Relaxed point defects in Nb3Si (I-4)

Each is one defect in a periodic cell, named by the atoms that it adds and removes. Nearby atoms may have rearranged, and its site needn't be the most stable one. Unless it was free, the lattice is the bulk crystal's, which may come from another functional.

One interstitial He atom (HeNb36Si12), relaxed in r2SCAN with the lattice free:
49
Lattice="-0.0187 -10.3524 -0.022 10.2873 0.0187 -0.0001 5.1343 -5.1505 7.7178" pbc="T T T"
Nb 9.41 -6.157 0.045
Nb 0.794 -4.225 0.039
Nb 2.973 -2.388 0.04
Nb 10.446 -8.847 1.184
Si 4.846 -7.274 1.204
Si 5.392 -2.982 1.159
Nb 10.075 -1.441 1.209
Si 2.108 -10.636 1.334
Nb 6.578 -5.297 1.323
Nb 3.631 -4.986 1.327
Si 8.143 -9.978 1.38
Nb 8.293 -7.373 2.521
Nb 11.266 -6.012 2.508
Nb 9.243 -4.29 2.502
Nb 4.267 -11.335 2.61
Nb 5.961 -9.311 2.611
Nb 2.897 -8.374 2.561
Nb 1.9 -2.939 2.564
Nb 7.347 -1.929 2.57
Si 9.937 -12.474 3.741
Si 10.562 -8.188 3.728
Nb 4.931 -6.626 3.791
Nb 5.273 -3.663 3.758
Nb 11.716 -10.506 3.883
Nb 8.792 -10.149 3.912
Si 7.23 -5.43 3.92
Si 2.973 -4.863 3.942
Nb 6.099 -11.182 5.043
Nb 4.107 -9.466 5.05
Nb 9.41 -6.176 5.043
Nb 7.999 -13.526 5.129
Nb 13.428 -12.546 5.103
Nb 7.06 -8.089 5.104
Nb 12.487 -7.134 5.141
Nb 11.104 -4.124 5.175
Si 5.387 -13.339 6.307
Nb 10.401 -8.866 6.329
Si 4.845 -7.318 6.343
Nb 10.082 -11.791 6.353
Si 12.391 -10.598 6.487
Si 8.091 -10.053 6.484
Nb 6.573 -5.308 6.48
Nb 13.946 -4.972 6.488
He 9.442 -6.093 7.033
Nb 9.266 -14.532 7.695
Nb 12.229 -13.209 7.675
Nb 7.338 -12.297 7.699
Nb 13.177 -8.356 7.7
Nb 11.429 -5.957 7.713

One interstitial O atom (Nb48OSi16), relaxed in r2SCAN with the lattice free:
65
Lattice="0.0139 -0.0023 10.3417 0.0178 -10.4091 5.1732 10.1902 -0.0098 -5.1567" pbc="T T T"
Nb 9.952 -1.511 -3.963
Nb 7.296 -1.98 -2.575
Si 9.954 -2.152 -1.369
Nb 3.147 -2.307 -0.067
Nb 6.071 -0.892 -0.06
Nb 7.999 -3.237 -0.003
Nb 9.365 -6.234 0.063
Si 5.44 -3.113 1.134
Si 4.845 -7.353 1.215
Nb 10.001 -1.495 1.219
Nb 3.657 -5.035 1.331
Si 2.063 -0.359 1.256
Si 8.098 -10.083 1.423
Nb 6.597 -5.391 1.367
Nb 9.185 -4.358 2.53
Nb 1.896 -3.008 2.529
Nb 8.244 -7.482 2.563
Nb 7.303 -2.022 2.586
Nb 4.197 -1.293 2.569
Nb 5.939 -9.397 2.678
Nb 4.929 -6.705 3.805
Nb 5.297 -3.755 3.8
Si 9.914 -2.191 3.78
Si 2.975 -4.921 3.935
Nb 1.567 -0.141 3.881
Nb 8.759 -10.279 3.991
Si 7.23 -5.553 3.984
Nb 4.078 -9.559 5.079
Nb 2.201 -7.165 5.114
Nb 7.057 -8.194 5.168
Nb 0.827 -4.224 5.212
Nb 7.998 -3.27 5.171
Nb 3.08 -2.356 5.163
Nb 6.171 -0.906 5.177
Nb 9.359 -6.242 5.26
Nb 0.222 -8.914 6.401
Si 4.849 -7.387 6.362
Si 5.367 -3.063 6.367
Nb 6.558 -5.365 6.544
Nb 3.632 -5.081 6.502
Si 2.131 -0.324 6.525
Si 8.03 -10.121 6.594
Nb 2.803 -8.188 7.744
Nb 8.203 -7.487 7.723
Nb 0.935 -6.06 7.715
Nb 9.204 -4.339 7.706
Nb 1.958 -2.984 7.724
Nb 5.812 -9.479 7.837
Nb 4.274 -1.031 7.82
O 3.68 -9.871 8.516
Nb 5.279 -3.765 8.938
Si 0.284 -8.261 8.983
Nb 4.972 -6.686 8.968
Nb 8.724 -10.291 9.123
Si 7.251 -5.518 9.141
Si 2.98 -4.954 9.106
Nb 1.43 -0.17 9.056
Nb 7.072 -8.184 10.298
Nb 4.177 -9.559 10.425
Nb 2.195 -7.152 10.392
Nb 0.845 -4.213 10.388
Nb 0.172 -8.959 11.578
Nb 2.895 -8.435 12.922
Nb 0.987 -6.094 12.854
Si 0.25 -8.259 14.124

One interstitial H atom (HNb48Si16), relaxed in r2SCAN with the lattice free:
65
Lattice="-0.0045 -0.0003 10.3031 -0.002 -10.2853 5.1518 10.3111 -0.0004 5.1471" pbc="T T T"
Si 2.144 -0.277 1.372
Nb 1.952 -2.925 2.56
Si 3.01 -4.862 3.95
Nb 1.455 -0.163 3.936
Nb 3.168 -2.234 5.132
Nb 6.159 -0.854 5.091
Nb 2.229 -7.107 5.157
Nb 0.846 -4.146 5.206
Si 4.872 -7.287 6.342
Si 5.431 -3.004 6.344
Nb 0.145 -8.808 6.368
Nb 10.151 -1.464 6.361
Nb 6.626 -5.302 6.502
Nb 3.675 -4.993 6.508
Si 2.149 -0.281 6.531
Nb 2.869 -8.266 7.708
Nb 0.975 -5.976 7.665
Nb 9.309 -4.298 7.653
Nb 1.98 -2.914 7.71
Nb 7.386 -1.974 7.734
Nb 6.051 -9.28 7.751
Nb 4.306 -0.999 7.787
H 4.233 -9.515 8.369
Si 0.277 -8.138 8.925
Nb 5 -6.61 8.943
Nb 5.304 -3.683 8.932
Si 10.02 -2.144 8.913
Si 7.303 -5.421 9.095
Si 3 -4.871 9.101
Nb 1.47 -0.155 9.086
Nb 6.158 -0.849 10.234
Nb 4.156 -9.446 10.295
Nb 7.134 -8.047 10.277
Nb 2.237 -7.117 10.315
Nb 8.077 -3.17 10.313
Nb 3.185 -2.23 10.287
Nb 9.462 -6.139 10.351
Nb 0.849 -4.139 10.365
Nb 0.163 -8.815 11.519
Si 4.873 -7.278 11.498
Si 5.462 -3.016 11.478
Nb 10.165 -1.475 11.508
Si 8.155 -10.008 11.668
Nb 6.635 -5.31 11.656
Nb 3.686 -4.975 11.657
Nb 0.998 -5.99 12.812
Nb 9.312 -4.296 12.809
Nb 6.003 -9.28 12.938
Nb 2.923 -8.311 12.896
Nb 8.33 -7.376 12.859
Nb 7.394 -1.975 12.888
Nb 4.291 -1.07 12.903
Si 0.28 -8.143 14.073
Nb 5.003 -6.61 14.093
Nb 5.311 -3.676 14.093
Si 10.03 -2.141 14.067
Nb 8.839 -10.127 14.22
Si 7.306 -5.422 14.252
Nb 4.153 -9.445 15.375
Nb 7.129 -8.062 15.441
Nb 9.459 -6.142 15.514
Nb 8.075 -3.168 15.462
Si 8.181 -10.015 16.811
Nb 8.349 -7.364 18.006
Nb 8.833 -10.124 19.372

One interstitial N atom (NNb48Si16), relaxed in r2SCAN with the lattice free:
65
Lattice="0.0087 0.0449 10.3127 0.0093 -10.3147 5.1111 10.2683 -0.0275 -5.1477" pbc="T T T"
Nb 10.111 -1.509 -3.969
Nb 7.386 -2.064 -2.61
Si 10.108 -2.215 -1.436
Nb 3.16 -2.229 -0.057
Nb 6.125 -0.886 -0.068
Nb 9.435 -6.181 0.048
Nb 8.124 -3.244 -0.049
N 8.121 -1.256 0.6
Si 5.343 -3.022 1.231
Nb 10.129 -1.438 1.204
Nb 6.609 -5.302 1.33
Nb 3.662 -5.057 1.342
Si 8.141 -10.051 1.38
Si 2.131 -0.288 1.367
Nb 8.293 -7.415 2.533
Nb 1.013 -6.014 2.484
Nb 9.273 -4.315 2.494
Nb 2.042 -2.927 2.502
Nb 7.362 -1.918 2.529
Nb 5.982 -9.343 2.628
Nb 4.301 -0.958 2.628
Nb 4.993 -6.624 3.744
Si 9.981 -2.15 3.743
Nb 5.304 -3.672 3.806
Si 7.284 -5.442 3.932
Si 3.011 -4.875 3.936
Nb 1.461 -0.128 3.933
Nb 8.778 -10.277 3.976
Nb 4.086 -9.426 5.051
Nb 7.119 -8.065 5.101
Nb 2.232 -7.131 5.145
Nb 8.04 -3.178 5.137
Nb 3.152 -2.206 5.115
Nb 6.145 -0.839 5.095
Nb 9.444 -6.143 5.193
Nb 0.865 -4.159 5.213
Nb 0.169 -8.836 6.341
Si 4.858 -7.29 6.305
Si 5.386 -2.992 6.355
Nb 6.604 -5.296 6.494
Nb 3.665 -5.001 6.495
Si 2.178 -0.217 6.517
Si 8.15 -9.882 6.578
Nb 9.307 -4.311 7.647
Nb 2.913 -8.327 7.711
Nb 8.341 -7.32 7.699
Nb 1.008 -6 7.661
Nb 2.003 -2.9 7.687
Nb 5.974 -9.265 7.752
Nb 4.304 -0.96 7.799
Si 0.242 -8.162 8.912
Nb 4.995 -6.608 8.903
Nb 5.32 -3.643 8.963
Nb 8.814 -10.153 9.088
Si 7.282 -5.419 9.087
Si 3.017 -4.844 9.096
Nb 1.458 -0.131 9.056
Nb 4.172 -9.435 10.202
Nb 7.138 -8.051 10.264
Nb 2.241 -7.122 10.285
Nb 0.861 -4.12 10.336
Nb 0.183 -8.796 11.508
Si 4.899 -7.285 11.474
Nb 2.932 -8.291 12.861
Si 0.288 -8.122 14.062

One interstitial B atom (BNb48Si16), relaxed in r2SCAN with the lattice free:
65
Lattice="-0.015 0.0141 10.2442 -0.0333 -10.4025 5.108 10.2835 0.0328 5.107" pbc="T T T"
Si 2.173 -0.277 1.362
Nb 1.945 -2.962 2.539
Si 2.995 -4.903 3.93
Nb 1.428 -0.346 3.878
Nb 2.251 -7.19 5.139
Nb 3.23 -2.26 5.105
Nb 6.25 -0.868 5.057
Nb 0.847 -4.168 5.196
Si 4.827 -7.365 6.337
Si 5.463 -3.016 6.294
Nb 10.103 -1.422 6.301
Nb 0.199 -8.909 6.394
Si 2.147 -0.297 6.44
Nb 6.599 -5.353 6.464
Nb 3.694 -5.008 6.454
Nb 9.247 -4.328 7.594
Nb 1.948 -2.912 7.642
Nb 5.979 -9.383 7.737
Nb 1.045 -6.045 7.671
Nb 7.37 -1.917 7.674
Nb 4.31 -0.978 7.707
Nb 2.912 -8.45 7.798
Si 9.924 -2.178 8.828
Si 0.386 -8.245 8.945
Nb 4.949 -6.615 8.899
Nb 5.365 -3.664 8.88
Si 3.041 -4.752 9.038
Nb 1.463 -0.146 9.001
Si 7.286 -5.481 9.059
Nb 4.194 -9.516 10.183
B 2.031 -9.015 10.246
Nb 7.126 -8.092 10.229
Nb 3.203 -2.192 10.213
Nb 6.138 -0.809 10.168
Nb 2.203 -6.851 10.307
Nb 9.447 -6.167 10.319
Nb 0.842 -4.093 10.307
Nb 8.042 -3.195 10.255
Si 4.849 -7.305 11.432
Si 5.458 -2.98 11.416
Nb 10.1 -1.456 11.433
Nb 0.103 -8.918 11.464
Si 8.14 -10.031 11.614
Nb 6.611 -5.328 11.593
Nb 3.721 -4.931 11.606
Nb 2.828 -8.385 12.693
Nb 8.357 -7.41 12.804
Nb 0.943 -6.042 12.777
Nb 9.291 -4.303 12.759
Nb 7.372 -1.947 12.818
Nb 5.961 -9.332 12.851
Nb 4.303 -1.01 12.882
Si 0.254 -8.215 14.017
Nb 4.943 -6.667 14.03
Nb 5.313 -3.708 14.002
Si 9.979 -2.107 13.965
Nb 8.822 -10.198 14.137
Si 7.276 -5.486 14.177
Nb 4.101 -9.495 15.289
Nb 7.07 -8.129 15.338
Nb 9.442 -6.172 15.422
Nb 8.059 -3.209 15.364
Si 8.09 -10.1 16.711
Nb 8.256 -7.424 17.902
Nb 8.801 -10.182 19.246

One interstitial Mg atom (MgNb48Si16), relaxed in r2SCAN with the lattice free:
65
Lattice="0.0026 0.0332 -10.321 0.0937 10.4738 5.127 10.2358 0.0796 5.1578" pbc="T T T"
Nb 0.224 1.564 -9.109
Nb 2.944 2.142 -7.758
Si 0.228 2.243 -6.539
Mg 6.127 1.324 -5.369
Nb 3.682 0.811 -5.233
Nb 2.215 3.363 -5.185
Nb 0.955 6.29 -5.154
Nb 0.213 1.495 -3.957
Si 4.949 3.097 -3.998
Si 5.422 7.523 -3.955
Si 8.098 0.377 -3.889
Nb 6.716 5.248 -3.864
Nb 3.777 5.406 -3.854
Si 2.249 10.25 -3.802
Nb 1.103 4.381 -2.703
Nb 2.092 7.517 -2.665
Nb 2.92 2.01 -2.632
Nb 8.17 3.004 -2.618
Nb 9.324 6.236 -2.624
Nb 5.943 0.999 -2.497
Nb 4.348 9.524 -2.507
Si 0.213 2.259 -1.382
Nb 5.058 3.772 -1.435
Nb 5.343 6.762 -1.352
Nb 8.769 0.207 -1.332
Si 3.073 5.531 -1.257
Nb 1.498 10.385 -1.257
Si 7.324 5.048 -1.245
Nb 6.114 9.291 -0.155
Nb 4.139 0.923 -0.076
Nb 7.251 2.368 -0.087
Nb 2.306 3.239 -0.054
Nb 3.174 8.2 -0.071
Nb 9.495 4.394 0.036
Nb 0.965 6.326 0.029
Nb 8.173 7.295 -0.041
Si 4.969 3.097 1.159
Nb 10.195 9.108 1.16
Si 8.148 0.306 1.281
Nb 6.669 5.173 1.299
Nb 3.724 5.348 1.31
Si 5.334 7.376 1.269
Si 2.136 10.095 1.437
Nb 5.934 0.964 2.389
Nb 9.363 6.231 2.426
Nb 8.121 2.962 2.488
Nb 1.066 4.378 2.53
Nb 2.115 7.486 2.519
Nb 7.399 8.517 2.487
Nb 4.369 9.504 2.573
Si 10.082 8.38 3.707
Nb 5.163 3.774 3.777
Nb 5.35 6.78 3.821
Nb 8.774 0.239 3.852
Si 7.389 5.153 3.861
Si 3.113 5.49 3.905
Nb 1.526 10.402 3.951
Nb 6.194 9.656 5.044
Nb 7.95 2.801 5.128
Nb 8.086 7.43 5.118
Nb 3.202 8.245 5.087
Nb 9.639 4.562 5.163
Nb 10.151 9.023 6.322
Nb 7.443 8.507 7.703
Si 10.099 8.394 8.894
